Relaxed structures from a DFT study of these cases:
- Sn on Ga's site with added H near the interface of amorphous SiO2 on amorphous InGaZnO4 (model 2)
- Sn on Ga's site near the interface of amorphous SiO2 on amorphous InGaZnO4 (model 2)

They can include metastable forms and reference structures, such as a clean host or a free molecule. Learned potentials proposed many of the starting structures, and made any amorphous part.

A periodic cell (Ga19HIn20O150Si35SnZn20, charge +1, net moment 1 μB), relaxed in r2SCAN:
246
Lattice="11 0 0 0 11 0 0 0 26.7144" pbc="T T T"
In 0.014 8.983 0.028
O 7.037 1.449 0.082
O 3.545 9.016 0.121
Zn 9.055 1.128 0.213
In 8.482 5.838 0.159
O 7.316 3.942 0.474
Zn 10.739 3.499 0.587
O 6.696 6.903 0.679
Zn 5.913 0.191 0.877
O 6.771 9.477 0.89
O 9.759 10.497 0.977
Ga 2.57 10.477 1.065
Zn 2.646 7.527 1.202
O 9.741 7.728 1.234
O 4.264 0.026 1.735
Zn 2.34 2.515 1.667
O 3.913 6.213 1.682
O 9.578 2.387 1.82
O 1.498 9.129 1.816
O 1.022 4.035 2.007
O 1.637 0.802 2.123
O 9.059 5.306 2.187
In 8.489 9.165 2.202
Zn 10.586 0.665 2.414
In 7.879 3.424 2.518
In 5.709 6.614 2.51
Zn 10.615 6.558 2.49
O 3.538 3.283 2.887
O 1.445 6.801 2.993
In 2.787 5.183 3.141
O 6.625 1.902 3.278
O 7.44 7.623 3.338
Ga 4.601 10.216 3.373
O 6.64 4.92 3.458
O 8.972 10.71 3.543
Ga 1.713 8.543 3.64
In 10.941 3.565 3.714
O 3.618 8.707 3.762
O 6.356 10.106 3.843
Zn 4.823 2.314 3.887
Ga 8.338 5.972 4.043
Zn 1.929 0.801 4.184
O 0.175 1.606 4.234
Ga 7.403 0.591 4.338
O 3.854 0.562 4.414
O 4.431 6.168 4.417
O 9.067 4.029 4.458
O 10.008 6.722 4.484
O 0.976 9.971 4.604
O 1.494 4.574 5.032
Zn 10.139 0.092 5.133
Ga 5.73 4.963 5.147
Zn 6.897 8.546 5.102
O 4.537 3.518 5.492
Ga 3.807 7.608 5.484
O 8.609 1.262 5.62
O 7.074 6.446 5.591
O 1.891 7.744 5.601
Ga 2.759 3.564 6.048
In 0.292 6.267 6.049
O 5.11 8.874 6.139
O 6.137 0.873 6.234
O 8.256 9.499 6.209
O 2.41 1.75 6.31
In 8.973 3.166 6.412
O 6.91 4.077 6.399
Ga 1.132 9.466 6.429
In 4.298 10.962 6.392
O 0.011 10.948 6.933
O 4.087 6.613 7.098
Zn 7.852 0.308 7.23
Zn 6.043 2.563 7.216
O 9.404 5.259 7.194
Ga 7.559 5.646 7.245
O 10.921 8.301 7.346
O 2.685 9.986 7.313
Ga 0.919 1.462 7.403
O 10.836 2.945 7.417
O 2.784 4.191 7.774
Zn 5.46 7.781 7.789
Sn 8.921 8.536 7.792
O 7.987 2.15 8.13
O 7.334 7.357 8.13
O 0.95 6.004 8.162
Ga 2.889 5.993 8.347
O 4.931 0.073 8.625
Zn 10.791 4.491 8.572
H 5.801 10.647 8.565
O 5.232 2.863 8.929
Zn 3.174 2.804 8.98
O 8.132 10.001 8.966
O 1.731 1.478 9.108
O 7.065 5.013 9.06
Ga 0.51 7.704 9.162
In 3.349 9.614 9.242
O 9.677 7.255 9.323
O 2.369 7.702 9.391
O 5.023 8.34 9.624
Ga 8.518 2.587 9.816
O 4.053 5.673 9.838
Ga 8.453 5.928 9.891
Ga 5.479 4.456 9.954
O 9.944 1.446 10.15
O 9.419 4.304 10.205
Zn 9.638 10.537 10.178
O 0.185 9.303 10.325
In 5.085 1.299 10.51
Ga 0.658 2.002 10.518
In 6.846 8.846 10.616
O 3.809 2.949 10.885
O 1.034 3.81 10.854
O 3.388 10.818 10.957
O 7.263 2.086 11.114
Ga 3.981 7.153 11.07
O 7.95 7.038 11.269
O 5.938 10.623 11.467
Ga 2.688 4.102 11.696
O 5.954 4.783 11.722
O 8.559 9.745 11.713
In 1.526 10.152 11.727
Zn 10.545 4.648 11.916
O 2.859 8.404 12.035
O 0.879 1.129 12.116
O 10.972 6.501 12.121
O 5.46 7.881 12.17
O 3.085 5.836 12.29
In 9.663 8.069 12.326
In 7.479 0.415 12.619
Zn 6.912 3.395 12.624
In 4.386 9.73 12.839
In 6.775 6.347 12.921
Zn 1.588 7.136 12.968
O 2.553 3.532 13.44
O 0.429 8.981 13.378
O 8.1 4.706 13.533
O 6.162 1.946 13.588
O 10.399 3.595 13.635
O 2.486 10.507 13.772
O 9.009 0.816 13.852
In 0.971 2.17 13.89
O 8.354 7.464 13.937
In 3.467 5.147 14.323
O 5.662 10.576 14.256
O 5.346 6.145 14.518
Si 1.202 9.887 14.525
Si 9.194 4.141 14.616
Si 5.617 1.085 14.86
O 0.194 0.101 14.953
O 2.146 6.635 14.995
Si 9.549 0.045 15.134
O 4.139 1.583 15.293
O 8.979 9.55 15.256
Si 8.254 8.129 15.414
O 8.389 3.051 15.484
O 4.09 8.226 15.617
O 1.633 2.531 15.745
O 9.826 5.149 15.734
Si 5.36 7.223 15.765
O 6.669 8.135 15.78
O 1.548 9.047 15.844
O 6.615 1.246 16.136
Si 2.562 7.813 16.056
Si 3.149 2.48 16.189
O 3.87 4.048 16.202
O 9.212 0.794 16.516
Si 8.038 1.901 16.559
O 8.96 7.37 16.633
O 5.144 6.26 17.047
Si 9.414 5.903 17.124
Si 4.677 4.773 17.485
O 2.583 7.483 17.621
O 3.157 2.008 17.711
O 5.939 3.886 17.876
O 8.206 5.138 17.877
O 8.055 2.49 18.055
O 10.589 6.117 18.202
O 0.747 0.823 18.414
Si 7.423 3.89 18.542
O 3.659 4.843 18.704
Si 2.01 1.808 18.827
Si 2.587 7.93 19.187
O 9.864 9.798 19.241
O 1.4 3.225 19.299
O 2.998 9.474 19.412
Si 10.857 0.068 19.561
Si 10.874 6.558 19.749
O 1.133 7.562 19.757
O 2.889 1.096 19.987
O 3.643 7.069 20.033
O 7.401 3.955 20.145
Si 3.811 5.481 20.198
O 9.938 1.155 20.356
O 9.692 7.443 20.429
Si 2.565 10.604 20.509
O 0.154 5.184 20.573
Si 9.292 9.008 20.591
O 0.968 10.498 20.607
Si 1.278 4.017 20.709
O 5.282 5.301 20.759
O 7.701 9.064 20.946
O 2.679 4.754 21.081
Si 6.502 4.479 21.396
Si 9.393 0.603 21.791
O 0.999 2.875 21.815
O 9.827 9.993 21.821
O 7.769 0.554 21.871
O 3.204 10.457 21.954
O 5.854 3.235 22.194
Si 7.245 10.025 22.206
O 7.33 5.466 22.331
O 5.657 9.868 22.31
O 10.036 1.519 22.951
Si 4.404 10.602 23.003
Si 0.461 2.257 23.198
O 4.881 1.098 23.366
O 9.634 4.994 23.416
O 8.822 7.42 23.365
Si 5.316 2.629 23.574
Si 8.282 5.894 23.563
O 7.863 9.76 23.689
O 1.39 1.198 24.022
O 3.966 3.362 24.156
O 0.972 5.979 24.25
O 0.465 3.457 24.263
Si 8.886 8.693 24.366
O 3.874 9.917 24.358
Si 10.795 4.889 24.508
O 6.491 2.841 24.686
O 3.247 7.329 24.768
O 10.334 9.185 24.812
O 7.623 5.679 24.99
Si 4.013 8.649 25.337
Si 2.086 6.358 25.358
O 5.601 8.342 25.392
Si 1.234 1.242 25.647
Si 3.498 3.514 25.695
O 8.178 8.254 25.787
O 2.779 4.946 25.903
O 10.276 4.921 26.065
O 10.82 1.801 26.217
O 2.419 2.339 26.235
O 1.554 10.776 26.243
Si 6.426 2.924 26.308
O 1.321 7.147 26.546
Si 6.737 8.259 26.506
O 4.816 3.174 26.626

A periodic cell (Ga19HIn20O150Si35SnZn20, charge +2), relaxed in r2SCAN:
246
Lattice="11 0 0 0 11 0 0 0 26.7144" pbc="T T T"
O 7.082 1.437 0.043
In 8.537 5.839 0.134
O 3.574 8.986 0.114
Zn 9.099 1.092 0.174
O 7.366 3.931 0.441
Zn 10.77 3.469 0.577
O 6.744 6.887 0.671
Zn 5.928 0.168 0.767
O 6.778 9.452 0.886
O 9.804 10.45 0.926
Ga 2.599 10.451 1.059
Zn 2.696 7.49 1.18
O 9.812 7.652 1.168
Zn 2.369 2.477 1.636
O 4.309 0.015 1.692
O 3.962 6.173 1.669
O 9.613 2.337 1.808
O 1.523 9.102 1.799
O 1.044 3.996 2.02
In 8.562 9.086 2.094
O 1.68 0.771 2.158
O 9.101 5.285 2.186
Zn 10.648 0.609 2.386
In 7.93 3.42 2.463
Zn 10.69 6.503 2.454
In 5.759 6.572 2.492
O 3.553 3.233 2.883
O 1.51 6.767 2.967
In 2.829 5.139 3.119
O 6.674 1.884 3.203
O 7.502 7.614 3.295
Ga 4.659 10.183 3.306
O 6.688 4.877 3.436
O 9.075 10.625 3.472
Ga 1.771 8.511 3.61
In 10.986 3.485 3.725
O 3.678 8.674 3.711
Zn 4.874 2.284 3.837
O 6.384 10.141 3.918
Ga 8.411 5.944 4.009
Ga 7.568 0.554 4.094
Zn 1.924 0.777 4.237
O 0.108 1.518 4.26
O 3.925 0.529 4.381
O 4.485 6.093 4.399
O 9.111 3.97 4.457
O 10.087 6.674 4.46
O 1.051 9.917 4.608
O 1.549 4.526 5.051
Ga 5.8 4.903 5.133
Zn 7.034 8.52 5.063
Zn 10.071 10.978 5.194
Ga 3.858 7.518 5.446
O 4.607 3.449 5.47
O 7.164 6.402 5.526
O 8.43 1.177 5.626
O 1.958 7.671 5.578
Ga 2.821 3.466 6.017
In 0.361 6.216 6.046
O 5.188 8.778 5.998
O 8.448 9.455 6.131
O 2.339 1.681 6.203
In 4.343 10.765 6.257
In 9.001 3.096 6.39
O 6.973 4.078 6.433
Ga 1.212 9.422 6.419
O 0.031 10.876 6.922
O 5.936 0.784 6.989
O 4.175 6.56 7.095
O 9.553 5.274 7.155
Ga 7.704 5.68 7.188
Zn 7.808 0.247 7.311
O 2.776 9.891 7.298
Ga 0.9 1.421 7.385
O 10.855 2.932 7.402
O 0.076 8.251 7.399
Zn 6.138 2.683 7.454
Zn 5.569 7.791 7.696
O 2.897 3.995 7.786
Sn 9.081 8.546 7.767
O 7.476 7.396 8
O 8.058 2.193 8.157
H 5.153 0.698 8.277
Ga 3.035 5.787 8.297
O 1.143 5.993 8.278
Zn 10.888 4.471 8.595
O 4.386 0.702 8.937
Zn 3.298 2.496 8.932
O 8.31 10.018 8.901
O 7.16 5.146 9.02
O 1.648 1.337 9.09
O 5.376 3.074 9.176
O 5.275 8.88 9.194
O 9.793 7.24 9.31
Ga 0.641 7.694 9.255
In 3.424 9.811 9.295
O 2.475 7.873 9.666
O 4.11 5.799 9.837
Ga 8.567 2.625 9.852
Ga 8.54 5.999 9.892
Ga 5.609 4.704 9.961
O 9.959 1.463 10.166
O 9.437 4.346 10.201
Zn 9.682 10.574 10.207
Ga 0.698 1.947 10.534
In 6.814 8.984 10.523
O 0.126 9.237 10.453
In 5.208 1.517 10.775
O 0.974 3.78 10.828
O 3.526 2.679 10.909
O 7.358 2.145 11.199
Ga 3.635 7.149 11.166
O 7.902 7.13 11.197
O 3.329 10.643 11.188
O 5.933 10.703 11.495
Ga 2.622 3.995 11.702
O 8.516 9.794 11.676
O 5.94 4.792 11.764
Zn 10.529 4.628 11.935
O 5.302 7.916 11.912
In 1.462 10.066 11.861
O 0.817 1.079 12.146
O 10.88 6.497 12.18
O 2.94 5.741 12.265
In 9.607 8.112 12.294
O 2.719 8.304 12.394
In 7.477 0.409 12.668
Zn 6.981 3.447 12.704
In 6.68 6.447 12.834
In 4.303 9.714 12.891
Zn 1.397 7.085 13.201
O 6.038 1.975 13.499
O 2.509 3.483 13.464
O 8.108 4.803 13.525
O 0.269 9 13.483
O 10.375 3.594 13.641
O 8.989 0.868 13.877
In 0.922 2.113 13.921
O 8.214 7.566 13.869
O 2.366 10.524 13.9
O 5.606 10.604 14.249
In 3.402 5.124 14.315
O 5.24 6.227 14.424
Si 9.183 4.189 14.61
Si 1.087 9.881 14.628
Si 5.528 1.13 14.815
O 0.104 0.106 15.071
O 2.071 6.57 15.077
Si 9.462 0.079 15.182
O 4.05 1.603 15.25
O 8.829 9.612 15.254
Si 8.145 8.171 15.379
O 8.332 3.108 15.451
O 3.981 8.248 15.597
O 9.829 5.179 15.728
Si 5.26 7.253 15.72
O 1.556 2.545 15.77
O 6.568 8.16 15.762
O 1.414 8.977 15.909
O 6.534 1.345 16.071
Si 2.484 7.791 16.104
Si 3.08 2.486 16.187
O 3.81 4.05 16.198
O 9.099 0.838 16.544
Si 7.956 1.973 16.54
O 8.899 7.395 16.554
O 5.059 6.263 16.976
Si 9.377 5.952 17.097
Si 4.61 4.793 17.477
O 3.133 1.998 17.701
O 2.574 7.479 17.664
O 8.161 5.196 17.842
O 5.89 3.942 17.873
O 7.988 2.554 18.033
O 10.544 6.188 18.177
O 0.73 0.814 18.419
Si 7.378 3.958 18.526
O 3.615 4.878 18.711
Si 1.99 1.802 18.826
Si 2.562 7.938 19.228
O 9.859 9.791 19.245
O 1.38 3.224 19.283
O 2.973 9.482 19.44
Si 10.841 0.068 19.572
Si 10.84 6.57 19.739
O 1.102 7.568 19.781
O 2.876 1.106 19.99
O 7.387 4.022 20.126
O 3.614 7.079 20.08
Si 3.775 5.489 20.219
O 9.91 1.152 20.359
O 9.657 7.438 20.434
O 0.113 5.176 20.531
Si 2.546 10.621 20.529
Si 9.271 9.005 20.589
O 0.949 10.524 20.635
Si 1.242 4.015 20.69
O 5.241 5.297 20.789
O 7.679 9.069 20.936
O 2.635 4.755 21.085
Si 6.488 4.494 21.393
Si 9.375 0.597 21.796
O 0.962 2.871 21.797
O 9.804 9.985 21.824
O 7.752 0.554 21.885
O 3.189 10.484 21.975
O 5.873 3.217 22.169
Si 7.229 10.022 22.202
O 7.318 5.467 22.342
O 5.642 9.855 22.306
O 10.034 1.494 22.963
Si 4.404 10.602 23.006
Si 0.46 2.239 23.183
O 4.906 1.087 23.384
O 9.642 4.986 23.417
O 8.835 7.416 23.355
Si 5.345 2.62 23.553
Si 8.292 5.893 23.556
O 7.849 9.748 23.687
O 1.409 1.187 24.003
O 3.998 3.358 24.142
O 0.995 5.953 24.237
O 0.472 3.432 24.259
Si 8.896 8.695 24.344
O 3.887 9.912 24.367
Si 10.812 4.869 24.496
O 6.529 2.846 24.657
O 3.272 7.309 24.745
O 10.35 9.188 24.777
O 7.644 5.69 24.991
Si 2.118 6.331 25.333
Si 4.032 8.628 25.321
O 5.621 8.316 25.377
Si 1.272 1.227 25.626
Si 3.538 3.499 25.68
O 8.205 8.267 25.784
O 2.811 4.927 25.897
O 10.313 4.898 26.063
O 10.864 1.777 26.218
O 2.459 2.32 26.226
O 1.594 10.764 26.237
Si 6.47 2.918 26.275
O 1.362 7.124 26.528
Si 6.757 8.236 26.485
O 4.859 3.157 26.61
In 0.075 8.949 26.68

A periodic cell (Ga19HIn20O150Si35SnZn20, charge +1, net moment 1 μB), relaxed in r2SCAN:
246
Lattice="11 0 0 0 11 0 0 0 26.7144" pbc="T T T"
O 7.073 1.429 0.012
In 8.534 5.838 0.142
O 3.566 8.98 0.107
Zn 9.09 1.083 0.168
O 7.359 3.927 0.431
Zn 10.753 3.46 0.586
O 6.739 6.893 0.664
Zn 5.931 0.183 0.794
O 6.779 9.46 0.878
O 9.799 10.442 0.916
Ga 2.591 10.449 1.057
Zn 2.689 7.486 1.186
O 9.804 7.643 1.157
Zn 2.349 2.477 1.642
O 4.3 0.011 1.685
O 3.964 6.171 1.656
O 9.584 2.314 1.776
O 1.511 9.1 1.789
O 1.026 3.984 2.022
O 1.667 0.768 2.146
In 8.559 9.084 2.098
O 9.096 5.275 2.171
Zn 10.632 0.615 2.389
Zn 10.685 6.494 2.45
In 7.929 3.415 2.463
In 5.753 6.579 2.493
O 3.582 3.248 2.821
O 1.512 6.763 2.941
In 2.838 5.138 3.119
O 6.663 1.866 3.163
O 7.502 7.611 3.289
Ga 4.652 10.179 3.305
O 6.682 4.874 3.426
O 9.072 10.63 3.463
Ga 1.763 8.504 3.609
O 3.673 8.666 3.681
Zn 4.865 2.281 3.81
In 0.002 3.504 3.765
O 6.385 10.133 3.889
Ga 8.404 5.939 4.008
Ga 7.557 0.553 4.085
Zn 1.911 0.765 4.234
O 0.101 1.52 4.249
O 3.915 0.532 4.364
O 9.095 3.964 4.442
O 4.485 6.099 4.392
O 10.088 6.66 4.442
O 1.039 9.917 4.598
O 1.567 4.521 5.036
Ga 5.795 4.901 5.128
Zn 7.025 8.521 5.065
Zn 10.053 10.981 5.197
O 4.598 3.445 5.433
Ga 3.855 7.524 5.442
O 7.162 6.4 5.515
O 8.414 1.187 5.614
O 1.956 7.677 5.55
Ga 2.827 3.457 6.016
O 5.173 8.795 5.985
In 0.353 6.224 6.053
O 8.438 9.468 6.121
O 2.343 1.669 6.203
In 4.314 10.793 6.261
In 8.99 3.103 6.391
O 6.951 4.084 6.44
Ga 1.202 9.421 6.415
O 0.022 10.877 6.916
O 5.926 0.793 6.982
O 4.165 6.569 7.091
O 9.533 5.259 7.151
Ga 7.688 5.688 7.193
Zn 7.795 0.246 7.304
O 2.763 9.89 7.297
Ga 0.897 1.418 7.387
O 10.86 2.933 7.384
O 0.081 8.243 7.397
Zn 6.141 2.683 7.474
Zn 5.551 7.814 7.693
O 2.917 3.989 7.779
Sn 9.072 8.549 7.761
O 7.455 7.409 7.984
O 8.057 2.191 8.157
H 5.149 0.698 8.276
Ga 3.036 5.782 8.297
O 1.145 5.983 8.288
Zn 10.874 4.47 8.586
O 4.38 0.704 8.934
Zn 3.297 2.498 8.939
O 8.297 10.022 8.9
O 7.156 5.154 9.029
O 1.645 1.336 9.092
O 5.381 3.072 9.196
O 5.258 8.885 9.203
O 9.787 7.225 9.299
Ga 0.636 7.678 9.26
In 3.406 9.816 9.297
O 2.469 7.876 9.683
O 4.107 5.797 9.841
Ga 8.569 2.617 9.854
Ga 8.544 5.989 9.904
Ga 5.609 4.708 9.972
O 9.962 1.454 10.164
O 9.436 4.334 10.21
Zn 9.681 10.564 10.201
Ga 0.698 1.944 10.542
In 6.814 8.987 10.518
O 0.101 9.204 10.497
In 5.2 1.509 10.778
O 0.973 3.773 10.85
O 3.518 2.675 10.916
O 7.364 2.144 11.21
O 7.911 7.131 11.204
Ga 3.635 7.159 11.165
O 3.326 10.655 11.195
O 5.932 10.703 11.514
Ga 2.624 4 11.707
O 8.515 9.802 11.683
O 5.935 4.797 11.78
Zn 10.527 4.624 11.94
O 5.305 7.915 11.918
In 1.462 10.064 11.87
O 0.81 1.076 12.157
O 10.878 6.485 12.216
O 2.943 5.747 12.27
In 9.625 8.12 12.276
O 2.725 8.311 12.412
In 7.496 0.421 12.661
Zn 6.98 3.451 12.704
In 6.69 6.457 12.836
In 4.316 9.724 12.886
Zn 1.4 7.091 13.208
O 6.067 1.973 13.528
O 2.525 3.487 13.475
O 8.105 4.8 13.548
O 0.278 9 13.512
O 10.374 3.583 13.655
O 8.991 0.866 13.905
In 0.936 2.116 13.923
O 8.227 7.575 13.876
O 2.373 10.539 13.915
In 3.42 5.138 14.306
O 5.605 10.597 14.274
O 5.257 6.236 14.441
Si 9.185 4.181 14.619
Si 1.1 9.888 14.642
Si 5.545 1.123 14.83
O 0.115 0.108 15.096
O 2.088 6.575 15.092
Si 9.475 0.078 15.203
O 4.067 1.611 15.261
O 8.847 9.61 15.293
Si 8.16 8.171 15.385
O 8.334 3.11 15.477
O 3.998 8.253 15.626
O 9.84 5.166 15.741
Si 5.277 7.259 15.735
O 1.568 2.548 15.779
O 6.586 8.164 15.784
O 1.436 8.989 15.93
O 6.541 1.333 16.099
Si 2.498 7.795 16.113
Si 3.094 2.496 16.186
O 3.823 4.06 16.203
O 9.112 0.839 16.567
Si 7.963 1.966 16.555
O 8.908 7.386 16.562
O 5.081 6.268 16.994
Si 9.387 5.945 17.101
Si 4.621 4.798 17.48
O 3.146 2.009 17.704
O 2.579 7.473 17.675
O 5.896 3.943 17.888
O 8.176 5.191 17.859
O 7.992 2.547 18.052
O 10.557 6.184 18.182
O 0.739 0.818 18.414
Si 7.386 3.955 18.535
O 3.622 4.884 18.713
Si 1.998 1.809 18.818
Si 2.565 7.939 19.233
O 9.867 9.791 19.238
O 1.383 3.228 19.279
O 2.978 9.484 19.442
Si 10.846 0.071 19.562
Si 10.847 6.571 19.741
O 1.104 7.575 19.79
O 2.878 1.111 19.986
O 7.395 4.02 20.136
O 3.612 7.082 20.094
Si 3.78 5.491 20.22
O 9.911 1.154 20.347
O 9.659 7.44 20.43
O 0.123 5.179 20.537
Si 2.55 10.626 20.525
Si 9.275 9.008 20.581
O 0.952 10.529 20.629
Si 1.248 4.014 20.689
O 5.248 5.304 20.787
O 7.683 9.072 20.925
O 2.643 4.75 21.085
Si 6.487 4.492 21.396
Si 9.375 0.601 21.784
O 0.965 2.865 21.787
O 9.807 9.99 21.814
O 7.752 0.556 21.869
O 3.193 10.489 21.969
O 5.861 3.214 22.158
Si 7.232 10.024 22.193
O 5.645 9.855 22.296
O 7.313 5.462 22.35
O 10.031 1.5 22.95
Si 4.407 10.6 23.004
Si 0.46 2.237 23.177
O 8.827 7.419 23.345
O 4.912 1.083 23.381
O 9.643 4.991 23.412
Si 5.341 2.621 23.549
Si 8.293 5.895 23.558
O 7.857 9.755 23.674
O 1.405 1.182 23.992
O 3.989 3.352 24.13
O 0.474 3.435 24.243
O 0.994 5.952 24.231
Si 8.896 8.696 24.341
O 3.885 9.904 24.356
Si 10.812 4.869 24.495
O 6.527 2.859 24.642
O 3.273 7.306 24.735
O 10.353 9.177 24.769
O 7.648 5.694 24.992
Si 2.118 6.329 25.329
Si 4.03 8.624 25.319
O 5.619 8.319 25.37
Si 1.267 1.223 25.619
Si 3.532 3.493 25.673
O 8.198 8.275 25.773
O 2.81 4.924 25.884
O 10.31 4.889 26.058
O 10.856 1.774 26.196
O 2.452 2.317 26.211
O 1.594 10.761 26.225
Si 6.468 2.915 26.264
O 1.362 7.122 26.519
Si 6.754 8.244 26.484
O 4.856 3.15 26.591
In 0.07 8.946 26.684

A periodic cell (Ga19HIn20O150Si35SnZn20, charge +2), relaxed in r2SCAN:
246
Lattice="11 0 0 0 11 0 0 0 26.7144" pbc="T T T"
O 7.066 1.444 0.073
In 8.522 5.855 0.12
O 3.59 9.003 0.119
Zn 9.081 1.111 0.173
O 7.361 3.943 0.439
Zn 10.763 3.488 0.567
O 6.738 6.91 0.675
Zn 5.921 0.181 0.836
O 6.798 9.477 0.872
O 9.797 10.473 0.916
Ga 2.619 10.457 1.065
Zn 2.694 7.503 1.179
O 9.812 7.686 1.179
Zn 2.365 2.518 1.618
O 3.964 6.191 1.677
O 4.304 0.017 1.762
O 9.613 2.363 1.817
O 1.526 9.121 1.799
O 1.042 4.026 2
O 1.68 0.799 2.132
In 8.559 9.114 2.104
O 9.083 5.32 2.176
Zn 10.659 0.639 2.349
Zn 10.68 6.518 2.448
In 7.93 3.463 2.467
In 5.752 6.62 2.503
O 3.533 3.252 2.892
O 1.503 6.778 2.949
In 2.838 5.171 3.141
O 6.674 1.923 3.202
O 7.492 7.653 3.315
Ga 4.658 10.212 3.406
O 6.685 4.923 3.453
O 9.101 10.673 3.458
Ga 1.76 8.519 3.608
In 10.993 3.524 3.708
O 3.666 8.696 3.714
Zn 4.878 2.328 3.829
O 6.423 10.168 3.868
Ga 8.392 5.995 4.016
Ga 7.585 0.591 4.073
Zn 1.952 0.782 4.16
O 0.176 1.571 4.27
O 3.932 0.581 4.444
O 9.119 4.004 4.443
O 4.476 6.154 4.416
O 10.082 6.69 4.461
O 1.042 9.952 4.585
Zn 10.113 0.057 5.141
O 1.555 4.536 5.052
Ga 5.781 4.959 5.145
Zn 6.975 8.586 5.088
O 4.603 3.482 5.469
Ga 3.847 7.609 5.464
O 1.927 7.692 5.545
O 8.45 1.232 5.596
O 7.141 6.455 5.553
Ga 2.825 3.506 6.043
O 5.121 8.931 6.024
In 0.351 6.231 6.052
O 8.411 9.479 6.152
O 2.413 1.683 6.311
In 4.11 0.031 6.445
In 9.026 3.155 6.376
O 6.978 4.113 6.415
Ga 1.145 9.421 6.39
O 10.987 10.908 6.899
O 6.026 0.792 7.009
O 4.169 6.627 7.093
O 9.527 5.296 7.17
Ga 7.677 5.708 7.209
Zn 7.965 0.27 7.287
O 2.669 9.834 7.319
Ga 0.878 1.427 7.402
O 10.892 2.974 7.362
O 0.027 8.243 7.359
Zn 6.214 2.75 7.49
Zn 5.557 7.894 7.669
O 2.917 4.048 7.799
Sn 9.054 8.546 7.774
H 5.589 0.654 7.926
O 7.447 7.412 8.05
O 8.113 2.217 8.139
O 1.124 6.01 8.239
Ga 3.036 5.858 8.311
Zn 10.898 4.482 8.604
O 4.313 0.635 8.724
Zn 3.285 2.475 8.873
O 8.328 10.041 8.903
O 7.16 5.124 9.038
O 1.611 1.36 9.099
O 5.383 3.019 9.169
Ga 0.647 7.719 9.224
O 9.79 7.277 9.34
O 5.242 8.806 9.28
In 3.404 9.784 9.285
O 2.504 7.797 9.61
O 4.129 5.767 9.84
Ga 8.569 2.633 9.86
Ga 8.547 5.999 9.898
Ga 5.603 4.647 9.975
O 9.949 1.466 10.194
O 9.453 4.352 10.197
Zn 9.729 10.557 10.192
O 0.265 9.333 10.306
Ga 0.686 1.971 10.547
In 6.837 8.941 10.54
In 5.095 1.354 10.636
O 0.978 3.8 10.833
O 3.525 2.673 10.861
Ga 3.682 7.133 11.143
O 7.334 2.144 11.164
O 7.906 7.097 11.23
O 3.396 10.677 11.178
O 5.978 10.674 11.479
Ga 2.648 3.992 11.68
O 8.566 9.768 11.665
O 5.901 4.774 11.78
In 1.497 10.097 11.837
Zn 10.535 4.634 11.944
O 5.321 7.892 11.953
O 0.838 1.09 12.147
O 10.876 6.505 12.184
O 2.95 5.745 12.259
O 2.732 8.321 12.319
In 9.577 8.083 12.379
In 7.523 0.454 12.594
Zn 6.932 3.416 12.685
In 6.674 6.408 12.857
In 4.328 9.691 12.895
Zn 1.433 7.084 13.148
O 2.525 3.475 13.442
O 0.285 9.009 13.438
O 6.094 1.925 13.527
O 8.087 4.766 13.518
O 10.371 3.592 13.644
O 9.008 0.846 13.861
In 0.926 2.124 13.921
O 8.195 7.527 13.915
O 2.385 10.502 13.882
In 3.408 5.11 14.309
O 5.592 10.56 14.271
O 5.245 6.211 14.451
Si 9.164 4.171 14.609
Si 1.096 9.873 14.602
Si 5.551 1.087 14.826
O 2.072 6.563 15.046
O 0.119 0.097 15.054
Si 9.475 0.063 15.169
O 8.851 9.588 15.245
O 4.077 1.597 15.25
Si 8.135 8.165 15.413
O 8.332 3.084 15.458
O 3.976 8.233 15.6
O 9.8 5.179 15.72
Si 5.258 7.245 15.741
O 1.578 2.541 15.762
O 6.56 8.163 15.797
O 1.405 8.96 15.882
O 6.548 1.293 16.094
Si 2.474 7.775 16.087
Si 3.101 2.474 16.183
O 3.82 4.043 16.195
O 9.118 0.818 16.534
Si 7.964 1.943 16.544
O 8.889 7.393 16.59
O 5.061 6.258 16.999
Si 9.37 5.939 17.104
Si 4.617 4.778 17.478
O 2.55 7.46 17.648
O 3.139 1.988 17.698
O 5.896 3.919 17.866
O 8.163 5.173 17.851
O 7.997 2.528 18.037
O 10.546 6.167 18.177
O 0.733 0.808 18.415
Si 7.381 3.932 18.527
O 3.621 4.851 18.712
Si 1.995 1.794 18.822
Si 2.557 7.924 19.211
O 9.856 9.789 19.244
O 1.385 3.214 19.286
O 2.969 9.468 19.422
Si 10.844 0.063 19.568
Si 10.839 6.559 19.737
O 1.102 7.555 19.778
O 2.879 1.092 19.984
O 7.383 3.999 20.126
O 3.618 7.068 20.055
Si 3.778 5.48 20.212
O 9.919 1.149 20.36
O 9.657 7.433 20.429
O 0.112 5.166 20.533
Si 2.549 10.604 20.517
Si 9.273 9.001 20.588
O 0.952 10.509 20.626
Si 1.244 4.01 20.69
O 5.243 5.293 20.786
O 7.682 9.066 20.941
O 2.636 4.755 21.083
Si 6.491 4.492 21.39
Si 9.381 0.594 21.795
O 0.968 2.87 21.801
O 9.809 9.982 21.824
O 7.758 0.553 21.884
O 3.193 10.462 21.962
O 5.88 3.224 22.181
Si 7.234 10.023 22.205
O 7.328 5.475 22.323
O 5.648 9.859 22.313
O 10.037 1.493 22.964
Si 4.4 10.603 22.999
Si 0.46 2.243 23.187
O 4.887 1.095 23.366
O 9.645 4.993 23.409
O 8.843 7.42 23.351
Si 8.293 5.897 23.544
Si 5.341 2.621 23.557
O 7.856 9.751 23.69
O 1.408 1.194 24.01
O 3.999 3.368 24.146
O 0.998 5.962 24.235
O 0.467 3.439 24.261
Si 8.904 8.697 24.343
O 3.883 9.922 24.364
Si 10.813 4.88 24.491
O 6.519 2.829 24.67
O 3.277 7.322 24.751
O 10.356 9.192 24.778
O 7.636 5.688 24.975
Si 2.118 6.346 25.333
Si 4.038 8.643 25.322
O 5.628 8.335 25.372
Si 1.271 1.235 25.633
Si 3.536 3.515 25.681
O 8.212 8.255 25.779
O 2.81 4.942 25.898
O 10.305 4.916 26.056
O 10.862 1.785 26.227
O 2.455 2.336 26.227
O 1.603 10.776 26.245
Si 6.46 2.92 26.287
O 1.362 7.142 26.526
Si 6.762 8.256 26.482
O 4.851 3.172 26.62
In 0.076 8.969 26.685
